Relaxed structures: Ta10Ga6N

In Ta10Ga6N, one Ga atom in 12 was replaced by Al, Ge or Cd. All runs used one cell of 34 atoms, in which the atoms and the lattice relaxed.

Ta10Ga6N (P-31m), relaxed in r2SCAN:
{"group": "P-31m", "cell": {"a": 7.678, "c": 5.232}, "sites": [["Ga", "6k", 0, 0.4026, 0.2543], ["N", "1a", 0, 0, 0], ["Ta", "2c", "1/3", "2/3", 0], ["Ta", "2d", "1/3", "2/3", 0.5], ["Ta", "6k", 0, 0.2346, 0.7504]]}

Ta10Ga6N (P-31m), relaxed in PBEsol:
{"group": "P-31m", "cell": {"a": 7.641, "c": 5.21}, "sites": [["Ga", "6k", 0, 0.4022, 0.7456], ["N", "1a", 0, 0, 0], ["Ta", "2c", "1/3", "2/3", 0], ["Ta", "2d", "1/3", "2/3", 0.5], ["Ta", "6k", 0, 0.2343, 0.2487]]}

Ta10Ga6N (P-31m), relaxed in HSE12s:
{"group": "P-31m", "cell": {"a": 7.681, "c": 5.232}, "sites": [["Ga", "6k", 0, 0.4033, 0.7449], ["N", "1a", 0, 0, 0], ["Ta", "2c", "1/3", "2/3", 0], ["Ta", "2d", "1/3", "2/3", 0.5], ["Ta", "6k", 0, 0.2333, 0.2482]]}

Ta10Ga6N (P-31m), relaxed in HSE06:
{"group": "P-31m", "cell": {"a": 7.683, "c": 5.235}, "sites": [["Ga", "6k", 0, 0.4031, 0.7451], ["N", "1a", 0, 0, 0], ["Ta", "2c", "1/3", "2/3", 0], ["Ta", "2d", "1/3", "2/3", 0.5], ["Ta", "6k", 0, 0.2335, 0.2485]]}

Al substituting for Ga in Ta10Ga6N (P-31m), 1 in 12, relaxed in r2SCAN:
34
Lattice="7.6834 0 0.0015 -3.8417 6.6574 -0.0008 0.0021 0 10.4614" pbc="T T T"
Ta 3.843 2.214 0
Ta 0.001 4.443 -0.001
Ta 1.796 0 1.312
Ta 6.779 1.561 1.303
Ga 1.547 2.678 1.324
Ga -2.294 3.979 1.324
Ta 2.938 5.096 1.302
Ga 4.578 0 1.363
Ta 3.845 2.234 2.616
Ta 0.003 4.423 2.615
Al 3.11 0 3.89
Ta 5.895 0 3.925
Ta 0.906 1.558 3.929
Ga -1.543 2.677 3.901
Ga 2.299 3.981 3.902
Ta -2.936 5.1 3.928
N 7.679 0 5.24
Ta 3.845 2.227 5.231
Ta 0.004 4.43 5.23
Ta 1.808 0 6.523
Ga 4.58 0 6.535
Ta 6.781 1.558 6.545
Ta 2.94 5.1 6.544
Ga 1.548 2.679 6.566
Ga -2.294 3.979 6.565
Ta 3.844 2.217 7.848
Ta 0.003 4.44 7.847
Ga 3.091 0 9.13
Ga -1.544 2.681 9.133
Ga 2.297 3.976 9.133
Ta 5.877 0 9.156
Ta 0.901 1.564 9.154
Ta 4.743 5.094 9.155
N 7.681 0 10.458

Al substituting for Ga in Ta10Ga6N (P-31m), 1 in 12, relaxed in PBEsol:
34
Lattice="7.6475 0 0.0018 -3.8238 6.626 -0.0009 0.0025 0 10.4161" pbc="T T T"
Ta 3.825 2.202 0
Ta 0.002 4.424 -0.001
Ta 1.786 0 1.301
Ta 6.749 1.551 1.292
Ga 1.538 2.663 1.318
Ga -2.286 3.963 1.317
Ta 2.925 5.075 1.291
Ga 4.56 0 1.359
Ta 3.826 2.225 2.605
Ta 0.002 4.401 2.604
Al 3.094 0 3.877
Ta 5.873 0 3.914
Ta 0.899 1.551 3.917
Ga 6.112 2.66 3.885
Ga 2.288 3.966 3.884
Ta -2.924 5.075 3.916
N 7.646 0 5.218
Ta 3.827 2.22 5.209
Ta 0.003 4.406 5.208
Ta 1.794 0 6.494
Ga 4.562 0 6.504
Ta 6.751 1.549 6.511
Ga 1.54 2.663 6.539
Ga -2.284 3.963 6.538
Ta 2.928 5.077 6.511
Ta 3.828 2.206 7.814
Ta 0.004 4.42 7.813
Ga 3.074 0 9.09
Ta 5.851 0 9.12
Ta 0.896 1.554 9.12
Ga -1.534 2.667 9.093
Ga 2.29 3.959 9.094
Ta 4.72 5.073 9.121
N 7.645 0 10.413

Al substituting for Ga in Ta10Ga6N (P-31m), 1 in 12, relaxed in HSE12s:
34
Lattice="7.6853 0 0.0009 -3.8427 6.6586 -0.0005 0.0012 0 10.4614" pbc="T T T"
Ta 3.843 2.213 0
Ta 0.001 4.445 -0.001
Ta 1.788 0 1.306
Ta 6.788 1.552 1.296
Ga 1.55 2.685 1.328
Ga -2.292 3.973 1.327
Ta 2.945 5.107 1.295
Ga 4.576 0 1.364
Ta 3.845 2.232 2.616
Ta 0.002 4.427 2.616
Al 3.112 0 3.886
Ta 5.901 0 3.935
Ta 0.901 1.549 3.934
Ga -1.547 2.682 3.898
Ga 2.296 3.976 3.898
Ta -2.942 5.109 3.933
N 7.681 0 5.237
Ta 3.846 2.224 5.23
Ta 0.003 4.435 5.23
Ta 1.797 0 6.514
Ga 4.577 0 6.543
Ta 6.789 1.55 6.537
Ta 2.946 5.108 6.536
Ga 1.551 2.684 6.568
Ga -2.292 3.974 6.568
Ta 3.845 2.219 7.848
Ta 0.002 4.44 7.847
Ga 3.097 0 9.124
Ga -1.548 2.686 9.13
Ga 2.295 3.972 9.131
Ta 5.888 0 9.164
Ta 0.895 1.555 9.163
Ta 4.738 5.104 9.163
N 7.684 0 10.458

Al substituting for Ga in Ta10Ga6N (P-31m), 1 in 12, relaxed in HSE06:
34
Lattice="7.688 0 0.001 -3.844 6.661 -0.0005 0.0014 0 10.466" pbc="T T T"
Ta 3.845 2.214 0
Ta 0.001 4.447 -0.001
Ta 1.789 0 1.308
Ta 6.789 1.554 1.298
Ga 1.55 2.685 1.328
Ga -2.294 3.976 1.327
Ta 2.945 5.107 1.298
Ga 4.579 0 1.365
Ta 3.846 2.233 2.618
Ta 0.002 4.428 2.617
Al 3.113 0 3.889
Ta 5.903 0 3.935
Ta 0.902 1.551 3.934
Ga -1.547 2.682 3.9
Ga 2.297 3.979 3.901
Ta -2.942 5.11 3.933
N 7.684 0 5.24
Ta 3.847 2.226 5.233
Ta 0.003 4.435 5.232
Ta 1.799 0 6.518
Ga 4.579 0 6.544
Ta 6.79 1.552 6.542
Ta 2.946 5.109 6.541
Ga 1.551 2.684 6.571
Ga -2.293 3.977 6.57
Ta 3.847 2.22 7.851
Ta 0.003 4.441 7.851
Ga 3.097 0 9.129
Ga -1.548 2.686 9.135
Ga 2.296 3.975 9.136
Ta 5.889 0 9.166
Ta 0.897 1.557 9.165
Ta 4.741 5.104 9.165
N 7.686 0 10.462

Ge substituting for Ga in Ta10Ga6N (P-31m), 1 in 12, relaxed in r2SCAN:
34
Lattice="7.6742 0 -0.0042 -3.8371 6.6415 0.0021 -0.0057 0 10.4768" pbc="T T T"
N 0.005 0 0.005
Ta 3.835 2.21 -0.002
Ta -0.002 4.432 0
Ta 1.807 0 1.299
Ga 4.595 0 1.311
Ta -0.895 1.556 1.315
Ga 1.544 2.679 1.332
Ga 5.381 3.962 1.33
Ta 2.942 5.086 1.313
Ta 3.835 2.208 2.616
Ta -0.002 4.433 2.618
Ge 3.08 0 3.885
Ta 5.871 0 3.941
Ta 0.889 1.559 3.928
Ga -1.549 2.682 3.911
Ga 2.288 3.96 3.908
Ta 4.726 5.082 3.926
N 7.668 0 5.233
Ta 3.833 2.196 5.239
Ta -0.004 4.446 5.241
Ta 1.803 0 6.525
Ta -0.903 1.56 6.542
Ta 2.934 5.082 6.539
Ga 4.591 0 6.606
Ga 1.539 2.676 6.564
Ga 5.376 3.965 6.562
Ta 3.83 2.222 7.855
Ta -0.007 4.42 7.857
Ga 3.085 0 9.132
Ga 6.123 2.673 9.144
Ga 2.286 3.969 9.147
Ta 5.871 0 9.18
Ta 0.894 1.557 9.17
Ta -2.943 5.085 9.172

Ge substituting for Ga in Ta10Ga6N (P-31m), 1 in 12, relaxed in PBEsol:
34
Lattice="7.637 0 -0.0038 -3.8185 6.6104 0.0019 -0.0052 0 10.4345" pbc="T T T"
N 0.004 0 0.005
Ta 3.816 2.199 -0.002
Ta -0.002 4.411 -0.001
Ta 1.796 0 1.289
Ga 4.575 0 1.307
Ta -0.89 1.547 1.303
Ga 1.535 2.664 1.326
Ga 5.354 3.947 1.324
Ta 2.928 5.063 1.301
Ta 3.817 2.198 2.605
Ta -0.002 4.412 2.607
Ge 3.064 0 3.871
Ta 5.845 0 3.931
Ta 0.885 1.55 3.919
Ga -1.54 2.666 3.894
Ga 2.279 3.945 3.892
Ta 4.704 5.061 3.917
N 7.631 0 5.213
Ta 3.815 2.186 5.218
Ta -0.003 4.424 5.22
Ta 1.792 0 6.492
Ta -0.898 1.551 6.509
Ga 1.53 2.661 6.538
Ga 5.349 3.95 6.536
Ta 2.921 5.06 6.508
Ga 4.571 0 6.577
Ta 3.812 2.211 7.824
Ta -0.006 4.399 7.826
Ga 3.067 0 9.095
Ta 5.845 0 9.148
Ta 0.889 1.548 9.139
Ga 6.095 2.658 9.108
Ga 2.277 3.953 9.11
Ta -2.929 5.063 9.141

Ge substituting for Ga in Ta10Ga6N (P-31m), 1 in 12, relaxed in HSE12s:
34
Lattice="7.6767 0 -0.0036 -3.8383 6.6434 0.0018 -0.005 0 10.4741" pbc="T T T"
N 0.005 0 0.007
Ta 3.836 2.211 -0.002
Ta -0.003 4.433 0
Ta 1.8 0 1.297
Ga 4.592 0 1.313
Ta -0.891 1.548 1.307
Ga 1.547 2.686 1.337
Ga 5.385 3.957 1.335
Ta 2.948 5.096 1.305
Ta 3.835 2.205 2.617
Ta -0.003 4.438 2.618
Ge 3.087 0 3.881
Ta 5.881 0 3.947
Ta 0.887 1.549 3.934
Ga -1.552 2.688 3.905
Ga 2.286 3.955 3.903
Ta 4.725 5.094 3.932
N 7.671 0 5.231
Ta 3.834 2.193 5.237
Ta -0.004 4.45 5.239
Ta 1.797 0 6.511
Ta -0.898 1.552 6.532
Ta 2.941 5.092 6.53
Ga 4.589 0 6.608
Ga 1.542 2.682 6.566
Ga 5.38 3.962 6.565
Ta 3.832 2.222 7.853
Ta -0.006 4.421 7.855
Ga 3.091 0 9.126
Ga 6.122 2.678 9.138
Ga 2.284 3.965 9.14
Ta 5.883 0 9.185
Ta 0.89 1.549 9.178
Ta 4.728 5.094 9.177

Ge substituting for Ga in Ta10Ga6N (P-31m), 1 in 12, relaxed in HSE06:
34
Lattice="7.6795 0 -0.0039 -3.8397 6.6455 0.0019 -0.0053 0 10.4795" pbc="T T T"
N 0.005 0 0.007
Ta 3.837 2.211 -0.002
Ta -0.002 4.435 0
Ta 1.802 0 1.297
Ga 4.595 0 1.314
Ta -0.892 1.55 1.309
Ga 1.547 2.685 1.336
Ga 5.387 3.96 1.334
Ta 2.948 5.096 1.307
Ta 3.837 2.208 2.617
Ta -0.003 4.438 2.619
Ge 3.087 0 3.883
Ta 5.882 0 3.948
Ta 0.887 1.552 3.934
Ga -1.552 2.688 3.908
Ga 2.287 3.958 3.906
Ta 4.727 5.094 3.932
N 7.673 0 5.234
Ta 3.836 2.194 5.24
Ta -0.004 4.451 5.242
Ta 1.799 0 6.515
Ta -0.899 1.554 6.537
Ta 2.941 5.092 6.535
Ga 4.592 0 6.611
Ga 1.542 2.681 6.569
Ga 5.382 3.964 6.567
Ta 3.833 2.223 7.857
Ta -0.006 4.423 7.859
Ga 3.091 0 9.13
Ga 6.125 2.678 9.144
Ga 2.285 3.967 9.146
Ta 5.883 0 9.189
Ta 0.891 1.551 9.181
Ta 4.73 5.094 9.179

Cd substituting for Ga in Ta10Ga6N (P-31m), 1 in 12, relaxed in r2SCAN:
34
Lattice="7.7141 0 0.0059 -3.8571 6.6703 -0.003 0.0081 0 10.4876" pbc="T T T"
Ta 1.797 0 1.25
Ta 6.803 1.571 1.308
Ga 1.559 2.665 1.319
Ga -2.299 4.005 1.316
Ta 2.946 5.1 1.305
Ga 4.602 0 1.353
Ta 3.872 2.275 2.612
Ta 0.015 4.396 2.609
Cd 3.099 0 3.931
Ta 5.972 0 3.909
Ga 6.148 2.682 3.912
Ga 2.291 3.989 3.909
Ta 0.864 1.603 3.959
Ta 4.721 5.067 3.962
N 0.018 0 5.265
Ta 3.873 2.289 5.259
Ta 0.016 4.381 5.256
Ga 4.608 0 6.543
Ta 1.793 0 6.617
Ta -0.9 1.566 6.553
Ga 1.569 2.676 6.6
Ga -2.288 3.995 6.597
Ta 2.957 5.104 6.556
Ta 3.87 2.216 7.872
Ta 0.013 4.455 7.869
Ga -1.541 2.689 9.149
Ga 3.118 0 9.165
Ta 5.912 0 9.182
Ta 0.912 1.562 9.171
Ga 2.317 3.981 9.152
Ta -2.945 5.108 9.168
N 7.706 0 10.479
Ta 3.874 2.222 10.488
Ta 0.017 4.448 10.485

Cd substituting for Ga in Ta10Ga6N (P-31m), 1 in 12, relaxed in PBEsol:
34
Lattice="7.6781 0 0.006 -3.839 6.6379 -0.003 0.0081 0 10.4398" pbc="T T T"
Ta 1.787 0 1.244
Ga 4.584 0 1.347
Ta 6.774 1.56 1.297
Ga 1.55 2.65 1.314
Ga -2.289 3.988 1.311
Ta 2.935 5.078 1.294
Ta 3.854 2.262 2.6
Ta 0.015 4.376 2.597
Cd 3.082 0 3.911
Ta 5.944 0 3.898
Ta 0.859 1.591 3.945
Ga 6.121 2.667 3.894
Ga 2.281 3.971 3.891
Ta 4.698 5.047 3.948
N 0.017 0 5.24
Ta 3.854 2.277 5.234
Ta 0.015 4.361 5.231
Ga 4.59 0 6.513
Ta -0.895 1.556 6.519
Ta 2.945 5.082 6.522
Ta 1.784 0 6.579
Ga 1.56 2.66 6.571
Ga -2.28 3.978 6.568
Ta 3.853 2.204 7.836
Ta 0.014 4.434 7.833
Ga 3.099 0 9.124
Ta 5.887 0 9.143
Ta 0.906 1.553 9.136
Ga -1.532 2.673 9.107
Ga 2.307 3.964 9.11
Ta -2.933 5.085 9.133
N 7.671 0 10.432
Ta 3.856 2.212 10.44
Ta 0.017 4.425 10.437

Cd substituting for Ga in Ta10Ga6N (P-31m), 1 in 12, relaxed in HSE12s:
34
Lattice="7.7171 0 0.0067 -3.8585 6.6727 -0.0034 0.0092 0 10.4912" pbc="T T T"
Ta 1.784 0 1.245
Ta 6.811 1.562 1.301
Ga 1.562 2.67 1.323
Ga -2.297 4.003 1.319
Ta 2.952 5.111 1.298
Ga 4.598 0 1.355
Ta 3.875 2.275 2.613
Ta 0.016 4.398 2.61
Cd 3.106 0 3.931
Ta 5.986 0 3.914
Ga 6.149 2.685 3.91
Ga 2.291 3.987 3.907
Ta 0.862 1.595 3.973
Ta 4.72 5.077 3.976
N 0.019 0 5.267
Ta 3.875 2.293 5.261
Ta 0.016 4.379 5.258
Ga 4.606 0 6.546
Ta -0.895 1.557 6.546
Ta 2.964 5.115 6.55
Ta 1.783 0 6.616
Ga 1.573 2.682 6.609
Ga -2.286 3.991 6.606
Ta 3.872 2.214 7.875
Ta 0.013 4.458 7.871
Ga -1.543 2.696 9.147
Ga 3.126 0 9.167
Ta 5.926 0 9.192
Ta 0.907 1.552 9.181
Ga 2.315 3.977 9.151
Ta -2.951 5.12 9.177
N 7.71 0 10.482
Ta 3.877 2.224 10.492
Ta 0.018 4.449 10.488

Cd substituting for Ga in Ta10Ga6N (P-31m), 1 in 12, relaxed in HSE06:
34
Lattice="7.7192 0 0.0068 -3.8596 6.6749 -0.0034 0.0092 0 10.4947" pbc="T T T"
Ta 1.788 0 1.246
Ta 6.812 1.564 1.303
Ga 1.561 2.67 1.322
Ga -2.298 4.005 1.319
Ta 2.952 5.111 1.3
Ga 4.601 0 1.355
Ta 3.875 2.275 2.614
Ta 0.016 4.4 2.611
Cd 3.105 0 3.933
Ta 5.985 0 3.913
Ga 6.151 2.685 3.912
Ga 2.292 3.99 3.909
Ta 0.863 1.598 3.973
Ta 4.723 5.077 3.976
N 0.019 0 5.269
Ta 3.875 2.294 5.262
Ta 0.016 4.381 5.259
Ga 4.609 0 6.548
Ta 1.786 0 6.621
Ta -0.895 1.559 6.551
Ga 1.573 2.682 6.61
Ga -2.287 3.993 6.607
Ta 2.964 5.116 6.555
Ta 3.873 2.215 7.877
Ta 0.013 4.46 7.874
Ga 3.126 0 9.17
Ta 5.926 0 9.192
Ta 0.908 1.554 9.181
Ga -1.543 2.696 9.151
Ga 2.316 3.979 9.154
Ta -2.951 5.121 9.178
N 7.712 0 10.486
Ta 3.878 2.225 10.495
Ta 0.018 4.45 10.492
